Relaxed point defects in Bi2O3 (Pccn)

Each is one defect in a periodic cell, named by the atoms that it adds and removes. Nearby atoms may have rearranged, and its site needn't be the most stable one. Unless it was free, the lattice is the bulk crystal's, which may come from another functional.

O in place of one Bi atom (Bi31O49, charge +3), loosely relaxed in r2SCAN:
80
Lattice="0 0 -11.2043 10.2383 0 -5.6022 0 -12.6881 0" pbc="T T T"
O 9.441 -0.682 -15.899
Bi 10.067 -4.724 -14.978
Bi 7.757 -1.582 -14.962
O 6.944 -12.017 -14.925
O 6.419 -9.488 -14.086
O 8.982 -3.122 -13.923
O 9.634 -5.646 -13.051
Bi 7.434 -11.116 -12.988
O 4.532 -5.598 -13.013
O 8.139 -0.778 -13.015
Bi 5.338 -7.939 -12.945
Bi 2.805 -4.666 -12.263
Bi 9.986 -1.539 -12.293
O 5.622 -11.916 -12.181
O 1.923 -7.218 -12.165
Bi 7.933 -4.735 -12.19
Bi 4.894 -1.506 -12.231
O 7.055 -7.03 -12.108
O 6.4 -9.512 -11.27
O 9.092 -3.167 -11.091
O 3.823 -3.139 -11.121
O 1.881 -10.393 -11.041
O 9.456 -0.514 -10.424
O 1.138 -11.155 -10.191
Bi 5.301 -11.07 -10.165
Bi 7.431 -7.934 -10.16
Bi 2.569 -7.742 -10.163
O 3.216 -5.621 -10.244
O 8.275 -5.523 -10.169
O 4.505 -0.737 -10.244
Bi 7.851 -1.484 -9.505
O 7.044 -11.983 -9.355
O 0.764 -7.015 -9.379
Bi 4.972 -4.788 -9.37
Bi 10.08 -4.729 -9.443
Bi 2.801 -1.701 -9.433
O 1.952 -11.883 -9.345
O 5.661 -7.093 -9.326
O 6.392 -9.515 -8.457
O 1.899 -9.201 -8.369
O 9.533 -2.653 -8.404
O 3.816 -3.22 -8.328
O 9.584 -5.591 -7.486
O 3.101 -0.712 -7.505
Bi 0.363 -7.962 -7.449
O 4.539 -5.604 -7.391
O 7.778 -0.887 -7.352
Bi 7.379 -11.095 -7.318
Bi 5.332 -7.967 -7.317
Bi 2.346 -10.969 -7.196
O 0.446 -11.76 -6.703
Bi 4.892 -1.476 -6.652
O 5.553 -11.873 -6.559
Bi 2.783 -4.713 -6.6
Bi 9.577 -1.513 -6.607
O 7.112 -7.099 -6.52
Bi 7.817 -4.938 -6.546
O 1.889 -6.943 -6.414
O 1.388 -9.499 -5.662
O 6.378 -9.528 -5.651
O 9.088 -3.276 -5.606
O 3.828 -3.114 -5.498
Bi 0.08 -11.046 -4.688
O 3.185 -5.585 -4.6
O 8.321 -5.618 -4.605
O 4.473 -0.71 -4.633
Bi 5.234 -11.093 -4.534
Bi 7.455 -8.038 -4.486
Bi 2.394 -7.853 -4.538
O 1.92 -11.95 -4.041
Bi 2.764 -1.75 -3.964
Bi 4.953 -4.786 -3.783
O 0.589 -7.088 -3.723
O 5.732 -7.067 -3.733
O 1.154 -9.634 -2.722
O 3.787 -3.194 -2.703
Bi 2.038 -11.458 -1.972
O 3.076 -0.741 -1.894
Bi 0.126 -7.86 -1.792
O 0.204 -12.442 -1.727

O in place of one Bi atom (Bi31O49, charge -1), loosely relaxed in r2SCAN:
80
Lattice="0 0 -11.2043 10.2383 0 -5.6022 0 -12.6881 0" pbc="T T T"
O 9.564 -0.679 -15.881
Bi 10.013 -4.725 -15.084
Bi 7.891 -1.612 -15.082
O 6.983 -12.01 -14.956
O 6.389 -9.534 -14.101
O 8.975 -3.171 -13.939
O 9.595 -5.649 -13.125
O 8.232 -0.772 -13.051
Bi 7.478 -11.145 -13.037
Bi 5.338 -7.977 -12.981
O 4.54 -5.614 -13.02
Bi 7.905 -4.754 -12.258
Bi 10.013 -1.573 -12.275
O 7.066 -7.079 -12.167
Bi 2.8 -4.745 -12.224
Bi 4.909 -1.593 -12.241
O 5.743 -11.981 -12.148
O 1.943 -7.206 -12.101
O 6.398 -9.512 -11.293
O 9.011 -3.202 -11.156
O 3.809 -3.154 -11.116
O 1.636 -9.884 -10.957
O 8.295 -5.628 -10.281
Bi 5.382 -11.104 -10.166
Bi 7.476 -7.948 -10.191
O 3.192 -5.613 -10.243
O 4.572 -0.766 -10.235
O 9.641 -0.789 -10.244
O 1.144 -10.996 -10.133
Bi 2.491 -7.913 -10.061
Bi 7.864 -1.641 -9.457
O 7.148 -11.978 -9.375
O 2.209 -11.606 -9.36
O 0.683 -7.067 -9.39
Bi 10.005 -4.745 -9.429
Bi 2.806 -1.597 -9.442
O 5.748 -7.082 -9.326
Bi 4.887 -4.777 -9.339
O 6.493 -9.546 -8.478
O 3.761 -3.17 -8.325
O 8.88 -3.232 -8.349
O 1.863 -9.117 -8.178
O 3.174 -0.669 -7.498
Bi 7.54 -11.2 -7.351
Bi 5.387 -8.048 -7.358
Bi 0.231 -7.923 -7.421
O 4.381 -5.668 -7.431
O 9.617 -5.616 -7.418
O 8.106 -0.86 -7.415
Bi 2.32 -10.985 -7.171
O 5.713 -11.968 -6.563
O 0.488 -11.903 -6.588
Bi 7.882 -4.717 -6.611
Bi 4.892 -1.556 -6.631
Bi 9.997 -1.431 -6.619
O 7.073 -7.088 -6.545
Bi 2.701 -4.75 -6.534
O 1.668 -6.886 -6.3
O 6.397 -9.523 -5.684
O 1.124 -9.498 -5.609
O 8.964 -3.211 -5.516
O 3.832 -3.148 -5.504
O 8.283 -5.644 -4.653
Bi 5.292 -11.088 -4.593
Bi 7.471 -7.958 -4.568
O 3.169 -5.603 -4.582
O 4.511 -0.733 -4.643
Bi 0.152 -11.205 -4.484
Bi 2.215 -7.993 -4.498
O 2.09 -11.879 -3.972
Bi 4.919 -4.761 -3.805
Bi 2.772 -1.615 -3.844
O 5.736 -7.075 -3.744
O 0.521 -7.067 -3.643
O 1.245 -9.459 -2.787
O 3.82 -3.2 -2.709
O 0.249 -12.013 -1.807
Bi 2.165 -11.21 -1.813
O 3.137 -0.781 -1.841
Bi 0.138 -7.875 -1.703

O in place of one Bi atom (Bi31O49, charge -3), loosely relaxed in r2SCAN:
80
Lattice="0 0 -11.2043 10.2383 0 -5.6022 0 -12.6881 0" pbc="T T T"
O 9.362 -0.634 -15.878
Bi 10.002 -4.731 -15.056
Bi 7.774 -1.613 -15.012
O 6.936 -12.015 -14.928
O 6.354 -9.523 -14.089
O 8.936 -3.168 -13.939
O 9.613 -5.593 -13.066
Bi 7.496 -11.119 -13.04
Bi 5.315 -7.952 -12.971
O 4.435 -5.622 -13.021
O 8.193 -0.76 -13.019
Bi 10.037 -1.449 -12.259
O 7.039 -7.046 -12.168
Bi 2.707 -4.74 -12.21
Bi 7.92 -4.666 -12.243
Bi 4.899 -1.619 -12.245
O 5.809 -11.994 -12.11
O 6.416 -9.507 -11.288
O 0.91 -9.387 -11.316
O 3.799 -3.147 -11.104
O 9.018 -3.145 -11.144
O 1.526 -12.15 -10.476
O 3.127 -5.616 -10.25
O 8.287 -5.581 -10.274
Bi 5.414 -11.128 -10.158
Bi 2.201 -8.043 -10.243
Bi 7.487 -7.93 -10.213
O 4.678 -0.813 -10.191
O 9.693 -0.745 -10.213
O 2.526 -11.838 -9.428
O 5.753 -7.087 -9.363
O 0.587 -7.036 -9.352
Bi 4.858 -4.759 -9.429
Bi 10.015 -4.723 -9.426
Bi 7.908 -1.588 -9.444
Bi 2.841 -1.516 -9.392
O 7.19 -11.94 -9.332
O 6.521 -9.51 -8.46
O 1.532 -9.324 -8.39
O 3.844 -3.181 -8.308
O 8.94 -3.161 -8.327
O 4.443 -5.662 -7.475
O 9.558 -5.612 -7.479
Bi 5.341 -8.006 -7.407
Bi 0.231 -7.945 -7.377
O 8.13 -0.81 -7.402
Bi 7.508 -11.15 -7.297
O 3.13 -0.793 -7.312
Bi 2.2 -11.037 -7.228
O 0.353 -11.869 -6.708
O 5.681 -11.958 -6.566
Bi 2.759 -4.752 -6.59
Bi 7.869 -4.713 -6.619
Bi 4.91 -1.627 -6.591
O 6.997 -7.057 -6.524
O 1.887 -6.998 -6.488
Bi 9.959 -1.437 -6.536
O 1.215 -9.495 -5.661
O 6.32 -9.516 -5.673
O 3.896 -3.221 -5.496
O 8.955 -3.201 -5.519
O 8.276 -5.632 -4.662
Bi 5.219 -11.131 -4.581
Bi 7.417 -7.97 -4.57
O 3.16 -5.602 -4.612
O 4.606 -0.792 -4.58
Bi 2.312 -7.962 -4.548
O 2.266 -11.923 -4.357
Bi 0.353 -11.138 -4.277
O 0.576 -7.063 -3.8
Bi 4.854 -4.681 -3.77
Bi 2.737 -1.389 -3.783
O 5.709 -7.061 -3.723
O 1.368 -9.486 -2.854
O 3.782 -3.145 -2.676
O 0.36 -11.981 -1.918
Bi 0.135 -7.975 -1.811
O 3.214 -0.618 -1.821
Bi 2.021 -11.005 -1.128
O 1.81 -6.995 -0.992

O in place of one Bi atom (Bi31O49, charge -5), loosely relaxed in r2SCAN:
80
Lattice="0 0 -11.2043 10.2383 0 -5.6022 0 -12.6881 0" pbc="T T T"
O 8.379 -5.64 -15.776
O 9.698 -0.667 -15.77
Bi 10.099 -4.743 -15.003
Bi 7.973 -1.623 -15.037
O 6.92 -12.048 -14.899
O 9.257 -10.033 -14.179
O 6.308 -9.513 -14.107
O 8.992 -3.188 -13.898
Bi 7.501 -11.04 -13.062
O 4.542 -5.594 -13.127
O 8.336 -0.725 -13.06
Bi 5.247 -7.936 -13.02
O 9.696 -5.588 -13.025
Bi 5.04 -1.567 -12.312
O 7.002 -7.1 -12.197
Bi 7.95 -4.752 -12.222
Bi 2.846 -4.737 -12.24
O 5.558 -12.005 -12.132
O 2.039 -7.059 -12.148
Bi 10.071 -1.507 -12.134
O 1.245 -9.506 -11.212
O 6.087 -9.461 -11.243
O 4.018 -3.211 -11.207
O 8.884 -3.129 -11.106
O 2.604 -11.996 -10.368
O 8.385 -5.691 -10.295
O 3.308 -5.623 -10.297
Bi 7.405 -8.072 -10.245
Bi 2.438 -8.035 -10.164
O 4.875 -0.988 -10.162
Bi 5.254 -11.287 -10.138
O 9.735 -0.86 -10.076
Bi 2.865 -1.453 -9.625
O 0.754 -7.06 -9.386
Bi 4.949 -4.69 -9.399
Bi 7.904 -1.637 -9.357
O 7.177 -11.975 -9.349
O 5.839 -7.026 -9.3
Bi 10.041 -4.807 -9.345
Bi 0.79 -11.237 -8.679
O 6.574 -9.466 -8.451
O 3.753 -3.208 -8.389
O 1.8 -9.389 -8.294
O 8.868 -3.273 -8.278
O 3.156 -0.655 -7.642
Bi 7.548 -11.135 -7.364
Bi 0.263 -8.061 -7.43
Bi 5.418 -7.967 -7.363
O 4.508 -5.62 -7.443
O 9.632 -5.628 -7.375
O 8.226 -0.826 -7.319
Bi 4.803 -1.63 -6.772
Bi 2.716 -4.825 -6.66
O 5.759 -11.997 -6.613
Bi 10.106 -1.404 -6.56
O 0.412 -11.957 -6.541
O 7.093 -7.071 -6.478
O 1.967 -7.042 -6.523
Bi 7.938 -4.727 -6.523
O 6.421 -9.576 -5.679
O 3.757 -3.157 -5.603
O 0.897 -9.312 -5.537
O 9.042 -3.18 -5.451
Bi 5.233 -11.193 -4.655
O 3.15 -5.583 -4.65
O 4.566 -0.798 -4.716
Bi 2.285 -8 -4.574
Bi 7.466 -8.065 -4.505
Bi 0.41 -11.158 -4.45
O 2.318 -11.908 -4.024
Bi 4.89 -4.703 -3.903
O 5.72 -7.077 -3.789
Bi 2.759 -1.458 -3.83
O 0.706 -6.989 -3.617
O 1.441 -9.482 -2.825
O 3.857 -3.164 -2.791
O 3.183 -0.803 -1.783
Bi 0.332 -8.052 -1.676
O 0.399 -12.012 -1.56
Bi 2.263 -11.148 -1.252

O in place of one Bi atom (Bi31O49, charge +2, atomic moments summing to 0.9 μB), loosely relaxed in r2SCAN:
80
Lattice="0 0 -11.2043 10.2383 0 -5.6022 0 -12.6881 0" pbc="T T T"
O 9.5 -0.683 -15.884
Bi 10.084 -4.732 -14.978
Bi 7.806 -1.591 -14.992
O 6.965 -12.019 -14.948
O 6.442 -9.491 -14.097
O 8.997 -3.133 -13.928
Bi 7.447 -11.136 -12.999
Bi 5.344 -7.948 -12.959
O 4.54 -5.627 -13.029
O 9.636 -5.644 -13.049
O 8.164 -0.773 -13.042
Bi 2.804 -4.704 -12.289
Bi 4.87 -1.572 -12.265
Bi 9.993 -1.52 -12.279
O 5.642 -11.943 -12.199
O 1.94 -7.266 -12.158
Bi 7.944 -4.726 -12.187
O 7.051 -7.037 -12.111
O 6.399 -9.527 -11.28
O 3.81 -3.178 -11.136
O 9.086 -3.159 -11.092
O 1.662 -10.169 -10.919
O 9.441 -0.52 -10.416
O 3.194 -5.622 -10.256
O 4.461 -0.741 -10.293
Bi 5.287 -11.102 -10.203
Bi 7.432 -7.952 -10.167
O 8.29 -5.537 -10.178
O 1.013 -11.027 -10.096
Bi 2.567 -7.768 -10.136
Bi 2.763 -1.684 -9.457
Bi 7.878 -1.519 -9.478
O 7.009 -12.017 -9.355
O 1.907 -11.78 -9.35
O 0.757 -7.022 -9.372
Bi 4.932 -4.771 -9.389
Bi 10.102 -4.774 -9.431
O 5.68 -7.086 -9.331
O 6.388 -9.518 -8.473
O 3.786 -3.204 -8.35
O 9.586 -2.644 -8.397
O 1.932 -9.163 -8.292
O 9.579 -5.577 -7.48
O 3.094 -0.7 -7.534
Bi 0.348 -7.964 -7.435
O 4.495 -5.615 -7.425
Bi 7.382 -11.104 -7.344
Bi 5.336 -7.963 -7.332
O 7.83 -0.871 -7.339
Bi 2.333 -10.972 -7.166
O 0.444 -11.764 -6.668
Bi 4.87 -1.492 -6.668
O 5.567 -11.881 -6.569
Bi 2.769 -4.718 -6.591
Bi 9.653 -1.478 -6.614
O 7.097 -7.073 -6.519
Bi 7.833 -4.909 -6.54
O 1.835 -6.923 -6.371
O 6.387 -9.529 -5.668
O 1.329 -9.479 -5.643
O 9.128 -3.25 -5.612
O 3.856 -3.136 -5.516
O 4.466 -0.718 -4.654
Bi 0.104 -11.046 -4.616
O 3.194 -5.605 -4.612
O 8.332 -5.604 -4.605
Bi 5.249 -11.109 -4.55
Bi 7.459 -8.044 -4.498
Bi 2.354 -7.875 -4.518
O 1.957 -11.928 -4.037
Bi 2.747 -1.732 -3.943
Bi 4.955 -4.79 -3.804
O 0.583 -7.064 -3.682
O 5.738 -7.082 -3.745
O 1.106 -9.614 -2.756
O 3.783 -3.251 -2.734
Bi 2.172 -11.409 -1.954
O 3.074 -0.85 -1.916
Bi 0.14 -7.935 -1.77
O 0.304 -12.425 -1.714

O in place of one Bi atom (Bi31O49, charge -2, atomic moments summing to 0.9 μB), loosely relaxed in r2SCAN:
80
Lattice="0 0 -11.2043 10.2383 0 -5.6022 0 -12.6881 0" pbc="T T T"
O 9.442 -0.632 -15.873
Bi 10.035 -4.74 -15.033
Bi 7.823 -1.602 -15.026
O 6.969 -12.003 -14.915
O 6.373 -9.524 -14.062
O 8.988 -3.147 -13.935
O 9.612 -5.616 -13.072
Bi 7.506 -11.13 -13
Bi 5.325 -7.934 -12.967
O 4.456 -5.591 -13.012
O 8.175 -0.774 -13.012
O 1.867 -7.045 -12.199
Bi 2.698 -4.782 -12.179
Bi 7.914 -4.694 -12.244
Bi 4.849 -1.575 -12.227
Bi 10.011 -1.48 -12.247
O 5.794 -11.985 -12.075
O 7.046 -7.044 -12.139
O 0.984 -9.464 -11.364
O 6.423 -9.504 -11.256
O 3.735 -3.119 -11.088
O 8.981 -3.137 -11.132
O 1.664 -12.235 -10.719
O 8.279 -5.571 -10.261
Bi 2.257 -8.134 -10.222
Bi 7.5 -7.93 -10.189
O 3.172 -5.656 -10.241
O 4.582 -0.779 -10.178
O 9.633 -0.735 -10.196
Bi 5.416 -11.097 -10.124
O 2.414 -11.727 -9.709
O 0.627 -7.096 -9.388
Bi 4.909 -4.837 -9.411
Bi 10.015 -4.709 -9.43
Bi 2.849 -1.685 -9.372
Bi 7.863 -1.6 -9.412
O 7.167 -11.952 -9.303
O 5.762 -7.095 -9.324
O 6.527 -9.513 -8.435
O 1.651 -9.362 -8.336
O 3.882 -3.225 -8.298
O 8.94 -3.153 -8.315
O 9.591 -5.584 -7.46
Bi 0.259 -7.999 -7.417
Bi 5.364 -8.011 -7.356
O 4.477 -5.668 -7.442
O 3.137 -0.77 -7.371
O 8.113 -0.816 -7.368
Bi 7.505 -11.15 -7.269
Bi 2.167 -11.041 -6.915
O 0.26 -11.852 -6.723
Bi 2.766 -4.757 -6.593
Bi 7.886 -4.71 -6.599
Bi 4.904 -1.574 -6.571
Bi 9.96 -1.467 -6.558
O 5.676 -11.934 -6.528
O 7.043 -7.066 -6.509
O 1.852 -6.988 -6.473
O 1.178 -9.486 -5.657
O 6.362 -9.512 -5.64
O 3.853 -3.179 -5.487
O 9.002 -3.2 -5.512
O 3.168 -5.599 -4.616
O 8.304 -5.624 -4.646
O 4.57 -0.752 -4.577
O 2.135 -11.896 -4.528
Bi 5.26 -11.087 -4.531
Bi 2.286 -7.931 -4.54
Bi 7.451 -7.946 -4.54
Bi 0.17 -11.199 -4.275
O 0.554 -7.033 -3.776
Bi 4.843 -4.647 -3.765
Bi 2.722 -1.422 -3.803
O 5.738 -7.045 -3.707
O 1.279 -9.448 -2.917
O 3.728 -3.134 -2.679
O 0.377 -11.968 -2.073
O 3.185 -0.582 -1.867
Bi 0.124 -7.914 -1.782
Bi 2.053 -10.904 -1.399

O in place of one Bi atom (Bi31O49, charge -4, atomic moments summing to 0.9 μB), loosely relaxed in r2SCAN:
80
Lattice="0 0 -11.2043 10.2383 0 -5.6022 0 -12.6881 0" pbc="T T T"
O 8.418 -5.646 -15.807
O 9.636 -0.628 -15.732
Bi 10.111 -4.734 -14.991
Bi 7.922 -1.621 -15.016
O 6.904 -12.068 -14.882
O 9.26 -10.036 -14.333
O 6.34 -9.517 -14.093
O 8.991 -3.188 -13.893
O 4.564 -5.587 -13.098
Bi 7.505 -11.067 -13.049
Bi 5.309 -7.924 -13.002
O 9.691 -5.612 -13.033
O 8.275 -0.772 -13.023
Bi 4.996 -1.534 -12.276
O 2.023 -7.06 -12.193
O 7.063 -7.094 -12.163
Bi 7.949 -4.77 -12.219
Bi 2.858 -4.725 -12.234
Bi 10.052 -1.55 -12.187
O 5.621 -11.976 -12.114
O 1.168 -9.474 -11.224
O 6.25 -9.483 -11.245
O 3.996 -3.196 -11.162
O 8.942 -3.172 -11.099
O 2.232 -12.023 -10.278
O 3.327 -5.654 -10.306
O 8.364 -5.664 -10.257
Bi 2.448 -8.019 -10.224
Bi 7.476 -8.03 -10.202
O 4.732 -0.881 -10.184
Bi 5.339 -11.19 -10.136
O 9.721 -0.829 -10.148
Bi 2.858 -1.599 -9.529
O 0.809 -7.032 -9.376
Bi 4.988 -4.762 -9.397
Bi 10.064 -4.78 -9.378
Bi 7.933 -1.65 -9.378
O 7.162 -11.975 -9.34
O 5.832 -7.064 -9.306
Bi 0.779 -11.21 -8.781
O 6.564 -9.5 -8.451
O 3.806 -3.251 -8.369
O 1.825 -9.412 -8.348
O 8.954 -3.228 -8.283
O 3.161 -0.721 -7.587
Bi 0.317 -8.058 -7.452
O 4.539 -5.641 -7.436
O 9.672 -5.603 -7.393
Bi 7.556 -11.161 -7.332
Bi 5.429 -7.996 -7.343
O 8.193 -0.838 -7.332
O 0.42 -11.965 -6.678
Bi 4.846 -1.614 -6.713
O 5.753 -12.004 -6.577
Bi 2.763 -4.815 -6.648
O 7.12 -7.092 -6.49
O 1.997 -7.048 -6.525
Bi 7.969 -4.726 -6.532
Bi 10.072 -1.384 -6.524
O 6.423 -9.576 -5.665
O 0.976 -9.327 -5.579
O 3.811 -3.186 -5.573
O 9.031 -3.156 -5.447
O 4.549 -0.79 -4.68
Bi 5.232 -11.183 -4.626
Bi 2.313 -7.976 -4.583
O 3.183 -5.609 -4.642
Bi 0.403 -11.144 -4.523
Bi 7.497 -8.075 -4.507
O 2.275 -11.901 -3.981
Bi 4.903 -4.691 -3.877
O 5.771 -7.068 -3.753
Bi 2.743 -1.458 -3.802
O 0.683 -7.015 -3.664
O 1.353 -9.522 -2.822
O 3.839 -3.167 -2.765
O 3.154 -0.775 -1.773
Bi 0.276 -7.996 -1.701
O 0.266 -11.969 -1.613
Bi 2.105 -11.077 -1.311

Bi in place of one O atom (Bi33O47, charge +1), loosely relaxed in r2SCAN:
80
Lattice="0 0 -11.2043 10.2383 0 -5.6022 0 -12.6881 0" pbc="T T T"
O 9.833 -0.667 -15.874
Bi 10.08 -4.774 -15.015
O 6.981 -11.96 -14.946
Bi 8.163 -1.506 -14.92
O 6.109 -9.462 -14.141
O 9.183 -3.108 -13.797
O 9.626 -5.649 -13.057
O 4.544 -5.542 -13.062
Bi 7.169 -10.903 -13.002
Bi 5.147 -7.815 -13
O 8.893 -0.54 -13.018
Bi 4.979 -1.633 -12.277
O 6.996 -7.138 -12.2
O 2.064 -7.023 -12.188
Bi 7.812 -4.925 -12.238
Bi 2.781 -4.728 -12.236
O 5.584 -12.004 -12.137
Bi 10.084 -1.978 -11.996
O 1.498 -9.474 -11.341
O 6.199 -9.539 -11.29
O 3.899 -3.169 -11.147
O 8.688 -3.212 -11.06
Bi 0.393 -11.054 -10.305
O 8.257 -5.725 -10.275
O 3.204 -5.565 -10.254
Bi 7.401 -8.043 -10.201
Bi 2.492 -7.892 -10.17
O 4.68 -0.857 -10.218
Bi 5.322 -11.21 -10.116
O 9.689 -0.886 -10.049
O 2.267 -11.875 -9.691
Bi 2.862 -1.69 -9.551
O 0.67 -7.034 -9.503
O 7.162 -11.934 -9.358
O 5.72 -7.081 -9.351
Bi 4.946 -4.775 -9.391
Bi 9.939 -4.839 -9.333
Bi 7.843 -1.601 -9.302
O 6.445 -9.491 -8.479
O 1.597 -9.383 -8.501
O 3.827 -3.2 -8.326
O 8.863 -3.236 -8.218
Bi 2.862 -11.148 -7.742
Bi 0.178 -7.929 -7.553
O 3.222 -0.729 -7.57
Bi 5.313 -7.952 -7.375
O 9.555 -5.653 -7.365
O 4.471 -5.645 -7.447
O 8.32 -0.705 -7.356
Bi 7.476 -11.059 -7.339
Bi 0.027 -11.259 -6.94
O 5.708 -11.992 -6.637
O 1.828 -7.05 -6.599
Bi 2.707 -4.814 -6.638
Bi 4.883 -1.678 -6.641
Bi 10.064 -1.616 -6.635
O 6.991 -7.03 -6.483
Bi 7.863 -4.71 -6.514
O 6.377 -9.546 -5.701
O 0.651 -9.383 -5.56
O 3.733 -3.173 -5.545
O 8.967 -3.102 -5.417
Bi 5.258 -11.16 -4.668
Bi 2.159 -8.041 -4.673
O 3.113 -5.651 -4.669
O 4.477 -0.757 -4.697
Bi 7.358 -7.942 -4.553
O 8.284 -5.58 -4.547
Bi 0.04 -11.187 -4.027
Bi 4.855 -4.738 -3.904
O 5.622 -7.032 -3.774
Bi 2.757 -1.606 -3.81
O 1.992 -11.96 -3.725
O 0.621 -7.035 -3.653
O 1.41 -9.505 -2.868
O 3.837 -3.174 -2.74
Bi 2.547 -11.12 -1.785
O 3.218 -0.757 -1.826
Bi 0.33 -7.969 -1.694
O 0.746 -11.946 -1.054

Bi in place of one O atom (Bi33O47, charge +3), loosely relaxed in r2SCAN:
80
Lattice="0 0 -11.2043 10.2383 0 -5.6022 0 -12.6881 0" pbc="T T T"
O 9.678 -0.725 -15.938
Bi 9.949 -4.7 -15.116
Bi 7.903 -1.525 -15.125
O 6.358 -9.542 -14.15
O 8.982 -3.097 -13.953
Bi 7.62 -11.051 -13.157
O 8.382 -0.663 -13.173
Bi 10.048 -7.783 -13.076
O 9.566 -5.526 -13.098
O 4.466 -5.665 -13.031
Bi 5.385 -7.923 -12.95
Bi 9.994 -1.736 -12.361
O 5.94 -11.997 -12.316
Bi 2.772 -4.732 -12.182
Bi 7.829 -4.725 -12.199
Bi 4.982 -1.611 -12.233
O 7.114 -6.991 -12.142
O 1.974 -7.052 -12.019
O 6.78 -9.518 -11.398
O 1.621 -9.62 -11.127
O 3.894 -3.173 -11.081
O 9 -3.127 -11.144
Bi 5.521 -10.991 -10.434
O 9.681 -0.519 -10.425
Bi 0.293 -11.108 -10.258
O 4.505 -0.673 -10.309
O 3.143 -5.574 -10.177
O 8.292 -5.542 -10.236
Bi 7.535 -7.859 -10.141
Bi 2.347 -7.844 -10.042
Bi 2.84 -1.714 -9.522
Bi 7.988 -1.47 -9.485
O 0.454 -7.108 -9.414
O 5.679 -7.089 -9.436
Bi 4.921 -4.777 -9.383
Bi 10.043 -4.729 -9.377
O 7.06 -11.935 -9.335
O 1.857 -12.044 -9.141
O 6.373 -9.498 -8.537
O 0.843 -9.596 -8.286
O 3.852 -3.181 -8.267
O 9.01 -3.106 -8.342
Bi 3.668 -11.377 -7.857
O 8.516 -0.583 -7.574
O 3.335 -0.767 -7.497
Bi 5.248 -7.925 -7.446
O 4.451 -5.664 -7.431
O 9.615 -5.602 -7.407
Bi 7.339 -11.037 -7.339
Bi 0.993 -11.158 -6.885
Bi 10.083 -1.666 -6.661
O 5.564 -11.982 -6.595
O 6.985 -7.074 -6.606
Bi 2.661 -4.905 -6.603
Bi 7.836 -4.754 -6.646
O 1.609 -7.222 -6.529
Bi 4.891 -1.865 -6.516
O 6.204 -9.523 -5.726
O 8.909 -3.16 -5.556
O 3.613 -3.256 -5.495
O 0.501 -9.722 -5.308
Bi 7.373 -7.973 -4.652
O 3.098 -5.822 -4.68
O 8.191 -5.593 -4.668
Bi 2.089 -8.11 -4.623
O 4.486 -0.833 -4.625
Bi 5.291 -11.111 -4.498
O 7.158 -11.907 -3.949
Bi 4.804 -4.853 -3.825
O 1.969 -11.907 -3.675
O 5.703 -7.08 -3.721
Bi 2.742 -1.614 -3.74
Bi 0.018 -11.151 -3.645
O 0.562 -7.094 -3.617
O 1.32 -9.511 -2.684
O 3.794 -3.221 -2.676
O 3.264 -0.701 -1.82
Bi 2.591 -11.084 -1.684
Bi 0.226 -7.87 -1.627
O 0.777 -11.938 -1.049

Bi in place of one O atom (Bi33O47, charge +5), loosely relaxed in r2SCAN:
80
Lattice="0 0 -11.2043 10.2383 0 -5.6022 0 -12.6881 0" pbc="T T T"
O 9.631 -0.899 -16.017
Bi 10.131 -11.549 -15.318
Bi 7.828 -1.623 -15.097
Bi 10.122 -4.668 -14.978
O 6.988 -11.996 -14.946
O 6.304 -9.53 -14.116
O 8.823 -3.221 -13.985
O 8.368 -0.688 -13.232
Bi 5.121 -7.944 -13.073
O 4.373 -5.656 -13.079
Bi 7.331 -11.069 -12.974
O 9.597 -5.636 -13.047
O 6.902 -7.082 -12.288
Bi 7.761 -4.822 -12.331
Bi 9.97 -1.713 -12.318
Bi 4.86 -1.434 -12.26
Bi 2.849 -4.568 -12.152
O 5.599 -11.926 -12.145
O 6.152 -9.498 -11.337
O 8.821 -3.195 -11.198
O 2.743 -8.421 -11.073
O 3.983 -3.157 -11.072
Bi 0.682 -8.488 -10.839
Bi 7.295 -7.968 -10.358
O 9.534 -0.71 -10.401
O 8.189 -5.62 -10.323
O 4.509 -0.71 -10.242
Bi 5.26 -11.104 -10.115
O 3.413 -5.529 -10.117
Bi 9.978 -4.653 -9.758
Bi 7.812 -1.569 -9.488
O 7.065 -11.985 -9.403
Bi 2.854 -1.689 -9.392
O 1.86 -12.131 -9.306
O 5.712 -7.064 -9.303
O 1.006 -6.901 -9.27
Bi 5.176 -4.631 -9.285
Bi 3.198 -7.43 -9.203
O 0.793 -9.488 -8.932
O 6.474 -9.553 -8.482
Bi 9.846 -7.937 -8.358
O 9.038 -3.222 -8.415
O 4.037 -3.09 -8.217
O 9.854 -5.838 -7.729
O 8.274 -0.832 -7.493
Bi 2.478 -11.301 -7.429
Bi 7.495 -11.193 -7.391
O 4.591 -5.587 -7.415
O 3.224 -0.705 -7.397
Bi 0.224 -7.84 -7.338
Bi 5.628 -8.076 -7.179
O 2.154 -7.174 -6.804
Bi 9.99 -1.853 -6.815
Bi 8.105 -5.025 -6.673
O 0.688 -12.088 -6.645
O 5.68 -11.938 -6.574
Bi 2.836 -4.668 -6.649
O 7.459 -7.277 -6.549
Bi 4.935 -1.576 -6.47
O 1.368 -9.624 -5.813
O 6.55 -9.567 -5.64
O 9.139 -3.378 -5.631
O 3.755 -3.128 -5.422
Bi 0.042 -11.161 -4.836
Bi 2.452 -7.963 -4.777
O 8.638 -5.814 -4.732
O 3.103 -5.649 -4.707
Bi 5.297 -11.072 -4.588
O 0.475 -7.162 -4.511
O 4.396 -0.662 -4.536
Bi 7.489 -8.012 -4.383
O 5.688 -7.063 -3.858
Bi 4.776 -4.72 -3.819
Bi 2.638 -1.516 -3.739
O 1.534 -11.853 -3.508
O 3.561 -3.223 -2.652
O 1.482 -8.947 -2.589
Bi 2.27 -10.882 -1.764
O 3.03 -0.631 -1.769
O 0.541 -10.783 -0.441
